Relaxed structures from a DFT study of Nb on Si's site in Si3N4 (P63/m)

They can include metastable forms and reference structures, such as a clean host or a free molecule. Learned potentials proposed many of the starting structures, and made any amorphous part.

A periodic cell (N96NbSi71, charge -1, net moment 2 μB), relaxed in HSE06:
168
Lattice="0 -13.173 0 11.4082 -6.5865 0 -3.8027 6.5865 11.6245" pbc="T T T"
N 1.015 -2.145 0.634
N 8.627 -15.354 0.721
Si 5.394 -14.69 0.728
Si 10.026 -14.326 0.731
N 5.228 -12.965 0.723
N 1.376 -11.196 0.715
N 8.982 -11.206 0.732
Si -0.212 -10.502 0.725
Si 7.396 -10.499 0.729
N -0.008 -8.784 0.737
N 7.595 -8.783 0.712
Si 1.583 -8.11 0.738
Si 9.186 -8.111 0.712
Si 6.225 -7.735 0.739
N 1.408 -6.381 0.735
N 9.009 -6.384 0.714
N 5.173 -4.612 0.733
Si 3.589 -3.906 0.725
N 3.803 -2.193 0.718
Si 2.428 -1.139 0.705
N 4.818 -8.743 0.761
N 2.509 -13.322 2.124
N 10.009 -8.573 2.15
Si 0.21 -2.631 2.088
N 10.386 -17.6 2.173
Si 7.813 -15.872 2.162
N 6.244 -15.141 2.171
N 10.006 -13.385 2.188
Si 5.185 -12.016 2.177
Si 2.235 -11.629 2.163
Si 9.826 -11.649 2.191
N 3.822 -10.957 2.189
N 6.583 -10.993 2.175
Si 4.023 -9.251 2.202
N 2.42 -8.596 2.176
N 6.191 -6.792 2.193
Si 1.39 -5.429 2.189
Si 8.977 -5.446 2.175
Si 5.995 -5.073 2.19
N 0.012 -4.374 2.184
N 2.79 -4.407 2.177
N 7.589 -4.407 2.166
N 1.115 -2.038 3.34
N 8.629 -15.41 3.607
Si 5.429 -14.686 3.631
Si 10.009 -14.373 3.621
N 5.235 -12.962 3.631
N 1.383 -11.214 3.624
N 8.954 -11.242 3.63
Si -0.211 -10.527 3.63
Si 7.393 -10.495 3.629
N -0.003 -8.808 3.633
N 7.603 -8.787 3.614
Si 1.596 -8.154 3.629
Si 9.219 -8.123 3.648
Si 6.236 -7.746 3.642
N 1.498 -6.433 3.608
N 9.001 -6.388 3.619
N 5.147 -4.63 3.647
Si 3.575 -3.877 3.629
N 3.849 -2.181 3.632
Si 2.482 -1.116 3.581
N 4.818 -8.747 3.652
Si 5.192 -12.015 5.084
Si 2.218 -11.662 5.086
N 3.81 -10.98 5.089
N 6.583 -10.985 5.085
Si 4.019 -9.267 5.098
N 2.419 -8.599 5.093
N -1.536 -6.899 5.079
N 6.202 -6.798 5.094
Si 1.401 -5.555 5.09
Si 8.982 -5.462 5.085
Si -1.663 -5.175 5.083
Si 6.004 -5.077 5.089
N -0.051 -4.739 5.09
N 7.597 -4.413 5.082
N 2.676 -4.318 5.087
Nb 0.52 -2.86 5.085
Si 7.83 -2.704 5.074
N -1.404 -1.952 5.085
N 6.269 -1.96 5.079
N 2.424 -0.204 5.084
N -1.016 2.146 5.086
N 8.629 -15.41 6.54
N 5.235 -12.962 6.535
N 1.383 -11.212 6.547
N 8.954 -11.242 6.536
Si -0.211 -10.527 6.541
Si 7.393 -10.495 6.541
N -0.001 -8.808 6.543
N 4.818 -8.747 6.545
Si 9.219 -8.122 6.523
Si -1.398 -7.787 6.538
Si 6.237 -7.746 6.547
N 5.146 -4.631 6.531
Si 3.574 -3.877 6.546
N 3.848 -2.181 6.531
Si 5.427 -1.513 6.528
N 7.604 -8.787 6.562
Si 1.598 -8.154 6.557
N 1.5 -6.433 6.571
N 9 -6.387 6.552
Si 2.48 -1.116 6.588
N 1.115 -2.04 6.832
Si 5.186 -12.016 7.991
N 3.823 -10.956 7.991
N 6.583 -10.992 7.995
Si 4.026 -9.251 7.999
N 2.425 -8.594 8.013
N -1.397 -6.798 7.969
N 6.188 -6.794 7.999
Si 1.391 -5.43 7.99
Si -1.58 -5.064 7.975
Si 5.993 -5.074 7.99
N 0.013 -4.375 7.993
N 2.79 -4.407 7.998
N 7.587 -4.407 7.995
Si 7.81 -2.699 7.981
N -1.399 -1.985 8.021
N 6.24 -1.97 7.985
N 2.507 -0.148 8.043
Si -2.433 1.142 7.996
Si 2.235 1.545 8.009
N -1.022 2.159 7.998
Si 0.21 -2.632 8.085
Si 7.398 -10.5 9.442
N -0.003 -8.785 9.442
Si -1.38 -7.739 9.426
N 1.415 -6.381 9.446
N -2.424 -4.618 9.432
N 5.171 -4.617 9.448
Si 3.588 -3.904 9.449
N 3.798 -2.192 9.44
Si 5.388 -1.518 9.43
N 5.227 0.208 9.441
Si -0.213 2.671 9.446
N -2.781 4.408 9.41
N 7.596 -8.783 9.465
N 4.82 -8.747 9.452
Si 1.589 -8.11 9.451
Si 6.226 -7.737 9.453
N 1.013 -2.144 9.538
Si -2.222 -1.523 9.457
Si 2.425 -1.137 9.462
N -2.405 0.203 9.457
N 1.377 1.98 9.456
Si 5.185 -12.019 10.892
N 3.806 -10.972 10.892
N 6.59 -11.001 10.896
Si 4.014 -9.258 10.896
N 2.427 -8.557 10.902
N -1.395 -6.783 10.868
N 6.196 -6.787 10.905
Si 1.383 -5.428 10.898
Si -1.588 -5.062 10.886
Si 6.012 -5.061 10.901
N 0.003 -4.384 10.912
N 2.786 -4.411 10.9
N 7.603 -4.386 10.891
Si 0.203 -2.663 10.949
Si 7.809 -2.666 10.85
N -1.39 -1.975 10.917
N 6.217 -1.977 10.876
N 2.407 -0.192 10.921
Si -2.426 1.156 10.904
Si 2.214 1.526 10.908
N -1.019 2.171 10.899

A periodic cell (N96NbSi71, charge +1), relaxed in HSE06:
168
Lattice="0 -13.173 0 11.4082 -6.5865 0 -3.8027 6.5865 11.6245" pbc="T T T"
N 8.63 -15.355 0.722
Si 5.4 -14.692 0.724
Si 2.437 -14.316 0.694
Si 10.028 -14.33 0.724
N 5.215 -12.968 0.725
N 1.376 -11.196 0.716
N 8.985 -11.204 0.728
Si -0.213 -10.499 0.721
Si 7.397 -10.501 0.727
N -0.002 -8.784 0.73
N 7.608 -8.784 0.726
Si 1.588 -8.112 0.736
Si 9.196 -8.106 0.704
Si 6.231 -7.738 0.742
N 1.411 -6.383 0.731
N 9.015 -6.384 0.718
N 5.174 -4.616 0.736
Si 3.592 -3.909 0.724
N 1.026 -2.16 0.659
N 3.806 -2.194 0.725
N 4.828 -8.754 0.756
N 2.446 -13.344 2.137
Si 0.215 -2.678 2.074
N 10.388 -17.593 2.173
Si 7.82 -15.863 2.166
N 6.244 -15.142 2.172
N 10.005 -13.386 2.183
Si 5.182 -12.018 2.174
Si 9.817 -11.663 2.177
Si 2.221 -11.627 2.164
N 3.812 -10.967 2.184
N 6.588 -11.003 2.177
Si 4.02 -9.257 2.197
N 2.427 -8.575 2.183
N 10.039 -8.558 2.162
N 6.197 -6.794 2.195
Si 1.391 -5.438 2.179
Si 8.982 -5.433 2.168
Si 6.004 -5.072 2.187
N 0.006 -4.39 2.186
N 2.781 -4.402 2.18
N 7.596 -4.401 2.176
N 1.122 -2.136 3.442
N 8.63 -15.384 3.617
Si 5.432 -14.689 3.628
Si 10.022 -14.362 3.618
N 5.207 -12.969 3.63
N 1.374 -11.218 3.627
N 8.974 -11.217 3.631
Si -0.215 -10.517 3.629
Si 7.387 -10.507 3.628
N 0.001 -8.801 3.632
N 7.598 -8.792 3.625
Si 1.594 -8.139 3.633
Si 9.166 -8.095 3.593
Si 6.217 -7.745 3.642
N 1.445 -6.407 3.625
N 9.012 -6.382 3.623
N 5.156 -4.632 3.645
Si 3.59 -3.898 3.625
N 3.842 -2.19 3.631
Si 2.519 -1.104 3.577
N 4.819 -8.764 3.65
Si 5.183 -12.02 5.083
Si 2.203 -11.656 5.086
N 3.798 -10.991 5.088
N 6.586 -11.002 5.084
Si 4.012 -9.273 5.095
N 2.423 -8.58 5.092
N -1.458 -6.855 5.079
N 6.201 -6.799 5.093
Si 1.408 -5.51 5.088
Si 8.98 -5.441 5.085
Si -1.66 -5.154 5.082
Si 6.009 -5.077 5.089
N -0.036 -4.556 5.086
N 7.598 -4.405 5.083
N 2.7 -4.323 5.087
Nb 0.337 -2.687 5.086
Si 7.829 -2.694 5.075
N 6.259 -1.963 5.08
N -1.424 -1.935 5.085
N 2.375 -0.229 5.085
N -1.018 2.154 5.085
N 8.631 -15.384 6.533
N 5.206 -12.969 6.535
N 1.374 -11.218 6.545
N 8.974 -11.216 6.532
Si -0.214 -10.517 6.541
Si 7.387 -10.506 6.541
N 0.002 -8.801 6.54
N 4.819 -8.765 6.542
N 7.598 -8.791 6.549
Si 1.595 -8.139 6.55
Si -1.385 -7.775 6.538
Si 6.217 -7.745 6.545
N 9.011 -6.381 6.547
N 5.156 -4.633 6.533
Si 3.59 -3.898 6.55
N 3.841 -2.191 6.535
Si 5.431 -1.516 6.531
Si 9.166 -8.095 6.578
N 1.446 -6.407 6.552
Si 2.519 -1.104 6.593
N 1.122 -2.136 6.729
Si 5.182 -12.018 7.992
N 3.813 -10.967 7.992
N 6.588 -11.003 7.991
Si 4.021 -9.257 7.999
N 2.428 -8.574 8.002
N -1.401 -6.797 7.972
N 6.194 -6.797 7.993
Si 1.392 -5.439 7.998
Si -1.591 -5.075 7.986
Si 6.003 -5.075 7.992
N 0.007 -4.389 7.987
N 2.782 -4.402 7.995
N 7.595 -4.402 7.99
Si 7.818 -2.69 7.979
N -1.369 -1.971 8.008
N 6.243 -1.97 7.985
N 2.446 -0.17 8.033
Si -2.427 1.154 8.002
Si 2.221 1.547 8.009
N -1.021 2.167 7.997
Si 0.215 -2.678 8.098
Si 7.396 -10.501 9.443
N 0.001 -8.783 9.443
N 4.826 -8.758 9.448
N 7.608 -8.784 9.448
Si 1.593 -8.112 9.45
Si -1.376 -7.741 9.428
Si 6.228 -7.741 9.449
N 1.414 -6.383 9.447
N -2.422 -4.613 9.434
N 5.174 -4.619 9.444
N 3.805 -2.194 9.441
Si 5.396 -1.519 9.432
N 5.215 0.204 9.44
Si -0.213 2.674 9.448
N -2.776 4.407 9.416
Si 3.593 -3.909 9.451
N 1.026 -2.158 9.513
Si -2.213 -1.521 9.466
Si 2.436 -1.142 9.475
N -2.396 0.202 9.452
N 1.375 1.976 9.456
Si 5.184 -12.018 10.891
N 3.806 -10.975 10.896
N 6.589 -11.001 10.893
Si 4.017 -9.261 10.896
N 2.431 -8.558 10.899
N -1.4 -6.783 10.872
N 6.201 -6.791 10.9
Si 1.384 -5.431 10.899
Si -1.588 -5.06 10.889
Si 6.015 -5.067 10.896
N 0.004 -4.386 10.903
N 2.786 -4.41 10.9
N 7.606 -4.39 10.894
Si 0.212 -2.67 10.945
Si 7.817 -2.674 10.852
N -1.376 -1.973 10.914
N 6.231 -1.975 10.88
N 2.405 -0.196 10.922
Si -2.422 1.154 10.902
Si 2.214 1.527 10.909
N -1.02 2.175 10.9

A periodic cell (N96NbSi71, net moment 1 μB), relaxed in HSE06:
168
Lattice="0 -13.173 0 11.4082 -6.5865 0 -3.8027 6.5865 11.6245" pbc="T T T"
N 1.02 -2.158 0.638
N 8.629 -15.355 0.721
Si 5.396 -14.693 0.727
Si 10.028 -14.331 0.726
N 5.221 -12.968 0.726
N 1.376 -11.198 0.716
N 8.983 -11.207 0.728
Si -0.213 -10.502 0.722
Si 7.396 -10.5 0.728
N -0.005 -8.786 0.732
N 7.603 -8.784 0.72
Si 1.586 -8.114 0.736
Si 9.192 -8.108 0.709
Si 6.229 -7.737 0.742
N 1.411 -6.386 0.73
N 9.01 -6.384 0.715
N 5.174 -4.614 0.733
Si 3.591 -3.91 0.724
N 3.803 -2.195 0.723
Si 2.43 -1.144 0.698
N 4.824 -8.751 0.762
N 2.464 -13.339 2.133
Si 0.21 -2.673 2.063
N 10.386 -17.596 2.172
Si 7.817 -15.864 2.165
N 6.244 -15.141 2.173
N 10.004 -13.389 2.184
Si 5.186 -12.018 2.177
Si 9.819 -11.662 2.18
Si 2.227 -11.631 2.164
N 3.817 -10.966 2.188
N 6.589 -11 2.178
Si 4.021 -9.257 2.202
N 2.424 -8.587 2.18
N 10.031 -8.561 2.156
N 6.194 -6.793 2.194
Si 1.392 -5.44 2.181
Si 8.976 -5.436 2.168
Si 6 -5.072 2.188
N 0.006 -4.394 2.169
N 2.787 -4.41 2.177
N 7.591 -4.4 2.169
N 1.14 -2.14 3.372
N 8.63 -15.392 3.613
Si 5.43 -14.687 3.63
Si 10.019 -14.364 3.621
N 5.22 -12.966 3.632
N 1.377 -11.217 3.626
N 8.974 -11.225 3.631
Si -0.214 -10.521 3.629
Si 7.397 -10.5 3.629
N 0 -8.805 3.632
N 7.604 -8.788 3.619
Si 1.595 -8.147 3.632
Si 9.194 -8.101 3.625
Si 6.228 -7.746 3.642
N 1.471 -6.421 3.618
N 8.999 -6.378 3.616
N 5.152 -4.631 3.646
Si 3.583 -3.889 3.626
N 3.846 -2.186 3.631
Si 2.494 -1.122 3.578
N 4.82 -8.759 3.653
Si 5.191 -12.017 5.083
Si 2.207 -11.662 5.086
N 3.803 -10.99 5.089
N 6.589 -10.994 5.084
Si 4.016 -9.274 5.097
N 2.422 -8.591 5.093
N -1.478 -6.865 5.078
N 6.201 -6.799 5.094
Si 1.404 -5.527 5.089
Si 8.979 -5.45 5.084
Si -1.635 -5.147 5.082
Si 6.006 -5.077 5.089
N -0.02 -4.618 5.088
N 7.597 -4.407 5.081
N 2.69 -4.316 5.087
Nb 0.441 -2.717 5.085
Si 7.829 -2.698 5.074
N 6.263 -1.961 5.079
N -1.411 -1.906 5.084
N 2.375 -0.225 5.084
N -1.017 2.15 5.085
N 8.631 -15.392 6.532
N 5.22 -12.966 6.534
N 1.378 -11.216 6.546
N 8.974 -11.224 6.534
Si -0.214 -10.522 6.541
Si 7.397 -10.5 6.54
N 0.001 -8.805 6.542
N 4.82 -8.76 6.544
Si 9.194 -8.101 6.544
Si -1.388 -7.778 6.535
Si 6.228 -7.747 6.546
N 5.151 -4.633 6.532
Si 3.582 -3.889 6.548
N 3.845 -2.186 6.533
Si 5.428 -1.514 6.529
N 7.604 -8.788 6.555
Si 1.597 -8.147 6.553
N 1.472 -6.421 6.561
N 8.998 -6.378 6.552
Si 2.493 -1.122 6.591
N 1.14 -2.14 6.799
Si 5.186 -12.017 7.99
N 3.818 -10.965 7.991
N 6.589 -10.999 7.991
Si 4.024 -9.257 7.999
N 2.427 -8.586 8.007
N -1.4 -6.801 7.97
N 6.191 -6.796 7.996
Si 1.393 -5.441 7.997
Si -1.588 -5.074 7.983
Si 5.998 -5.074 7.991
N 0.007 -4.394 8.005
N 2.787 -4.41 7.997
N 7.589 -4.401 7.992
Si 7.814 -2.691 7.975
N -1.377 -1.974 8.012
N 6.24 -1.969 7.984
N 2.462 -0.165 8.035
Si -2.433 1.151 8
Si 2.227 1.543 8.008
N -1.022 2.163 7.997
Si 0.21 -2.673 8.108
Si 7.397 -10.501 9.442
N -0.001 -8.786 9.444
N 4.824 -8.755 9.45
Si -1.377 -7.743 9.426
N 1.416 -6.386 9.45
N -2.424 -4.618 9.434
N 5.172 -4.618 9.446
N 3.8 -2.194 9.439
Si 5.391 -1.519 9.43
N 5.219 0.205 9.438
Si -0.213 2.671 9.447
N -2.779 4.408 9.409
N 7.603 -8.785 9.455
Si 1.592 -8.115 9.452
Si 6.228 -7.74 9.45
Si 3.59 -3.909 9.45
N 1.019 -2.157 9.533
Si -2.216 -1.522 9.459
Si 2.428 -1.142 9.47
N -2.401 0.202 9.454
N 1.376 1.976 9.455
Si 7.811 -2.673 10.844
Si 5.184 -12.02 10.89
N 3.806 -10.975 10.893
N 6.589 -11.002 10.893
Si 4.016 -9.261 10.896
N 2.429 -8.561 10.902
N -1.398 -6.785 10.87
N 6.198 -6.79 10.902
Si 1.383 -5.432 10.901
Si -1.589 -5.063 10.889
Si 6.013 -5.066 10.897
N 0.003 -4.388 10.912
N 2.785 -4.412 10.901
N 7.604 -4.39 10.888
N -1.383 -1.977 10.914
N 6.223 -1.976 10.877
N 2.405 -0.196 10.922
Si -2.424 1.153 10.902
Si 2.214 1.526 10.908
N -1.02 2.171 10.899
Si 0.207 -2.67 10.954

A periodic cell (N96NbSi71, charge -1, net moment 2 μB), relaxed in HSE06:
168
Lattice="0 -13.173 0 11.4082 -6.5865 0 -3.8027 6.5865 11.6245" pbc="T T T"
N 1.016 -2.143 0.634
N 8.628 -15.351 0.721
Si 5.395 -14.688 0.727
Si 10.027 -14.324 0.73
N 5.229 -12.963 0.723
N 1.377 -11.194 0.715
N 8.983 -11.204 0.732
Si -0.212 -10.5 0.725
Si 7.396 -10.497 0.728
N -0.007 -8.782 0.736
N 7.596 -8.781 0.712
Si 1.584 -8.108 0.737
Si 9.187 -8.109 0.712
Si 6.226 -7.733 0.738
N 1.409 -6.379 0.734
N 9.009 -6.382 0.714
N 5.174 -4.61 0.733
Si 3.59 -3.904 0.725
N 3.804 -2.19 0.718
Si 2.429 -1.137 0.705
N 4.818 -8.74 0.76
N 2.51 -13.32 2.123
N 10.009 -8.571 2.149
Si 0.211 -2.629 2.088
N 10.387 -17.598 2.173
Si 7.814 -15.87 2.162
N 6.244 -15.139 2.171
N 10.007 -13.383 2.188
Si 5.186 -12.014 2.176
Si 2.236 -11.627 2.162
Si 9.827 -11.647 2.19
N 3.823 -10.955 2.189
N 6.584 -10.991 2.175
Si 4.023 -9.249 2.202
N 2.421 -8.594 2.176
N 6.192 -6.79 2.193
Si 1.39 -5.427 2.188
Si 8.977 -5.444 2.174
Si 5.996 -5.071 2.189
N 0.013 -4.372 2.184
N 2.791 -4.405 2.177
N 7.59 -4.405 2.166
N 1.116 -2.035 3.34
N 8.63 -15.408 3.607
Si 5.43 -14.684 3.631
Si 10.01 -14.371 3.62
N 5.236 -12.96 3.631
N 1.383 -11.212 3.624
N 8.955 -11.24 3.63
Si -0.21 -10.525 3.63
Si 7.394 -10.493 3.629
N -0.002 -8.805 3.632
N 7.604 -8.785 3.614
Si 1.597 -8.152 3.629
Si 9.219 -8.121 3.648
Si 6.237 -7.744 3.641
N 1.499 -6.431 3.608
N 9.002 -6.386 3.619
N 5.148 -4.628 3.647
Si 3.576 -3.875 3.629
N 3.85 -2.179 3.632
Si 2.482 -1.114 3.58
N 4.818 -8.744 3.652
Si 5.193 -12.013 5.083
Si 2.219 -11.659 5.086
N 3.811 -10.977 5.089
N 6.583 -10.983 5.085
Si 4.02 -9.264 5.097
N 2.42 -8.597 5.093
N -1.535 -6.897 5.079
N 6.203 -6.795 5.094
Si 1.402 -5.553 5.089
Si 8.982 -5.46 5.085
Si -1.662 -5.173 5.083
Si 6.004 -5.075 5.089
N -0.05 -4.737 5.089
N 7.598 -4.411 5.082
N 2.676 -4.316 5.087
Nb 0.521 -2.858 5.085
Si 7.83 -2.702 5.074
N -1.403 -1.95 5.085
N 6.27 -1.958 5.079
N 2.425 -0.202 5.084
N -1.016 2.148 5.085
N 8.63 -15.408 6.54
N 5.236 -12.96 6.535
N 1.384 -11.21 6.547
N 8.954 -11.24 6.536
Si -0.21 -10.525 6.541
Si 7.394 -10.493 6.541
N -0.001 -8.806 6.543
N 4.819 -8.745 6.545
Si 9.219 -8.12 6.522
Si -1.397 -7.785 6.538
Si 6.237 -7.744 6.546
N 5.147 -4.629 6.531
Si 3.575 -3.875 6.545
N 3.849 -2.179 6.531
Si 5.428 -1.511 6.527
N 7.604 -8.785 6.562
Si 1.599 -8.152 6.557
N 1.5 -6.431 6.571
N 9.001 -6.385 6.551
Si 2.481 -1.114 6.587
N 1.116 -2.037 6.831
Si 5.187 -12.014 7.99
N 3.824 -10.954 7.991
N 6.584 -10.989 7.995
Si 4.027 -9.249 7.999
N 2.425 -8.592 8.012
N -1.396 -6.796 7.968
N 6.189 -6.792 7.998
Si 1.392 -5.428 7.99
Si -1.58 -5.061 7.974
Si 5.994 -5.072 7.99
N 0.014 -4.373 7.992
N 2.791 -4.405 7.997
N 7.588 -4.405 7.995
Si 7.811 -2.697 7.98
N -1.399 -1.983 8.02
N 6.24 -1.968 7.985
N 2.507 -0.146 8.043
Si -2.433 1.144 7.996
Si 2.236 1.547 8.009
N -1.022 2.161 7.998
Si 0.211 -2.63 8.084
Si 7.398 -10.498 9.442
N -0.002 -8.783 9.442
Si -1.379 -7.737 9.426
N 1.415 -6.379 9.446
N -2.423 -4.616 9.432
N 5.171 -4.615 9.448
Si 3.589 -3.902 9.448
N 3.799 -2.19 9.44
Si 5.389 -1.516 9.43
N 5.228 0.21 9.441
Si -0.213 2.673 9.446
N -2.78 4.41 9.409
N 7.597 -8.781 9.465
N 4.821 -8.745 9.452
Si 1.59 -8.108 9.451
Si 6.227 -7.735 9.453
N 1.013 -2.142 9.538
Si -2.221 -1.521 9.457
Si 2.425 -1.135 9.462
N -2.404 0.205 9.457
N 1.378 1.982 9.455
Si 7.81 -2.664 10.85
Si 5.186 -12.017 10.892
N 3.807 -10.97 10.892
N 6.591 -10.999 10.895
Si 4.014 -9.256 10.895
N 2.428 -8.555 10.902
N -1.395 -6.781 10.868
N 6.197 -6.785 10.905
Si 1.384 -5.426 10.898
Si -1.587 -5.06 10.886
Si 6.013 -5.059 10.9
N 0.003 -4.382 10.912
N 2.787 -4.409 10.9
N 7.604 -4.384 10.891
Si 0.203 -2.661 10.949
N -1.389 -1.973 10.916
N 6.218 -1.975 10.876
N 2.407 -0.19 10.921
Si -2.426 1.158 10.904
Si 2.215 1.528 10.908
N -1.019 2.173 10.899

A periodic cell (N96NbSi71, charge -2, net moment 1 μB), relaxed in HSE06:
168
Lattice="0 -13.173 0 11.4082 -6.5865 0 -3.8027 6.5865 11.6245" pbc="T T T"
Si 11.153 -17.035 0.723
N 8.632 -15.369 0.715
Si 5.487 -14.732 0.719
Si 10 -14.301 0.712
Nb 2.735 -14.041 0.726
N 5.104 -13.007 0.724
N 8.985 -11.192 0.72
N 1.317 -11.085 0.726
Si 7.394 -10.509 0.724
N 7.614 -8.796 0.729
N -0.032 -8.734 0.72
N 4.821 -8.73 0.731
Si 1.575 -8.098 0.726
Si 9.217 -8.122 0.725
Si 6.242 -7.749 0.735
N 1.386 -6.374 0.723
N 9.027 -6.391 0.723
N 5.18 -4.764 0.726
Si 3.626 -3.989 0.723
N 4.049 -2.377 0.719
N 0.992 -2.178 0.725
Si 2.239 -11.675 2.091
N 10.362 -17.559 2.184
Si 7.838 -15.869 2.178
N 6.298 -15.1 2.202
N 9.953 -13.365 2.164
Si 5.145 -12.011 2.176
Si 9.817 -11.636 2.178
N 6.589 -11.028 2.17
N 3.82 -10.932 2.191
Si 4.008 -9.238 2.18
N 10.029 -8.57 2.191
N 2.429 -8.521 2.174
N 6.235 -6.818 2.2
Si 1.368 -5.432 2.18
Si 8.993 -5.441 2.177
Si 6.021 -5.104 2.181
N -0.005 -4.395 2.194
N 2.793 -4.45 2.179
N 7.603 -4.408 2.172
Si 0.239 -2.662 2.157
N 2.22 -13.279 2.522
N 8.635 -15.374 3.629
Si 5.379 -14.688 3.62
Si 10.011 -14.324 3.604
N 5.206 -12.964 3.631
N 8.973 -11.201 3.633
N 1.397 -11.089 3.633
Si -0.197 -10.487 3.627
Si 7.385 -10.516 3.629
N -0.019 -8.762 3.614
N 7.602 -8.801 3.644
N 4.815 -8.747 3.639
Si 1.579 -8.114 3.628
Si 9.198 -8.124 3.634
Si 6.231 -7.758 3.645
N 1.39 -6.386 3.634
N 9.016 -6.394 3.631
N 5.172 -4.625 3.622
Si 3.58 -3.91 3.622
N 3.785 -2.192 3.648
N 1.009 -2.255 3.679
Si 2.358 -1.173 3.747
N -1.445 -6.798 5.046
Si 5.168 -12.021 5.083
Si 2.187 -11.653 5.055
N 3.793 -10.984 5.091
N 6.576 -11.003 5.085
Si 3.998 -9.27 5.078
N 2.425 -8.543 5.084
N 6.194 -6.798 5.09
Si 1.368 -5.444 5.085
Si 8.986 -5.437 5.078
Si -1.612 -5.076 5.092
Si 6.003 -5.074 5.077
N -0.02 -4.42 5.114
N 2.776 -4.425 5.081
N 7.594 -4.405 5.067
Si 0.192 -2.71 5.109
Si 7.801 -2.689 5.066
N -1.386 -1.984 5.097
N 6.216 -1.977 5.076
N -1.023 2.169 5.08
N 2.357 -0.209 5.186
N 8.608 -15.378 6.512
N 5.21 -12.974 6.537
N 1.372 -11.197 6.543
N 8.968 -11.198 6.538
Si -0.214 -10.507 6.532
Si 7.388 -10.504 6.54
N -0.015 -8.788 6.511
N 4.81 -8.77 6.53
N 7.593 -8.784 6.544
Si 1.579 -8.113 6.534
Si 9.188 -8.112 6.544
Si -1.406 -7.755 6.48
Si 6.211 -7.75 6.538
N 1.402 -6.389 6.539
N 9.009 -6.387 6.531
N 5.161 -4.623 6.527
Si 3.574 -3.919 6.535
Si 5.379 -1.528 6.53
N 1.006 -2.205 6.565
N 3.786 -2.204 6.551
Si 2.397 -1.165 6.59
N -1.448 -6.8 7.886
Si 5.184 -12.023 7.99
N 3.797 -10.986 7.99
N 6.579 -10.996 7.991
Si 4.004 -9.27 7.982
N 2.42 -8.56 7.986
N 6.167 -6.797 7.982
Si 1.359 -5.439 7.992
Si -1.622 -5.071 8.023
Si 5.997 -5.075 7.978
N -0.017 -4.403 8
N 2.772 -4.425 7.989
N 7.587 -4.418 7.955
Si 0.193 -2.692 8.012
Si 7.796 -2.706 7.968
N -1.379 -1.958 7.995
N 6.215 -1.987 7.976
N 2.389 -0.209 8.026
Si -2.428 1.147 7.986
Si 2.203 1.517 7.991
N -1.021 2.162 7.987
Si -1.441 -7.761 9.326
Si 7.407 -10.485 9.445
N -0.014 -8.78 9.416
N 4.833 -8.782 9.421
N 7.587 -8.76 9.447
Si 1.579 -8.103 9.443
Si 6.211 -7.735 9.437
N 1.403 -6.38 9.443
N 5.17 -4.618 9.431
N -2.411 -4.507 9.445
Si 3.58 -3.931 9.444
N 3.798 -2.217 9.441
Si -2.223 -1.525 9.448
Si 5.393 -1.537 9.44
N -2.414 0.202 9.437
N 5.215 0.193 9.438
Si -0.217 2.675 9.447
N -2.794 4.334 9.397
N 1.011 -2.166 9.45
Si 2.425 -1.172 9.457
N 1.375 1.966 9.452
N -1.572 -6.694 10.552
Si 5.191 -12.027 10.892
N 3.802 -10.993 10.89
N 6.558 -10.97 10.887
Si 4.038 -9.281 10.875
N 2.498 -8.513 10.861
N 6.152 -6.778 10.882
Si 1.341 -5.426 10.897
Si 6.016 -5.05 10.887
N 2.786 -4.444 10.903
N 7.601 -4.394 10.876
N 0.016 -4.347 10.892
Si 0.204 -2.653 10.907
N 6.225 -1.984 10.882
N -1.375 -1.934 10.902
N 2.433 -0.231 10.897
Si -2.433 1.156 10.891
Si 2.219 1.484 10.894
N -1.008 2.136 10.89
Si -3.564 3.926 10.918
Si -1.564 -5.091 10.986
